Relaxed crystal structures

Sc4HfN5 (Immm), relaxed in LDA:
{"group": "Immm", "cell": {"a": 3.135, "b": 4.426, "c": 15.686}, "sites": [["Sc", "4i", 0, 0, 0.2012], ["Sc", "4i", 0, 0, 0.3979], ["Hf", "2a", 0, 0, 0], ["N", "2d", 0.5, 0, 0.5], ["N", "4j", 0.5, 0, 0.0981], ["N", "4j", 0.5, 0, 0.2999]]}

Sc27(CN)N26 (I4mm), relaxed in r2SCAN:
{"group": "I4mm", "cell": {"a": 9.541, "c": 13.757}, "sites": [["C", "2a", 0, 0, 0.0434], ["N", "2a", 0, 0, 0.9559], ["Sc", "2a", 0, 0, 0.1898], ["N", "2a", 0, 0, 0.3417], ["Sc", "2a", 0, 0, 0.5], ["N", "2a", 0, 0, 0.6596], ["Sc", "2a", 0, 0, 0.8116], ["N", "8d", 0.3311, 0, -0.0005], ["Sc", "8d", 0.3324, 0, 0.1673], ["N", "8d", 0.3341, 0, 0.3341], ["Sc", "8d", 0.3349, 0, 0.4999], ["N", "8d", 0.3342, 0, 0.6654], ["Sc", "8d", 0.3332, 0, 0.8319], ["N", "8c", 0.3316, 0.3316, 0.0001], ["Sc", "8c", 0.3311, 0.3311, 0.1649], ["N", "8c", 0.3324, 0.3324, 0.33], ["Sc", "8c", 0.3273, 0.3273, 0.499], ["N", "8c", 0.332, 0.332, 0.6706], ["Sc", "8c", 0.3311, 0.3311, 0.8348]]}
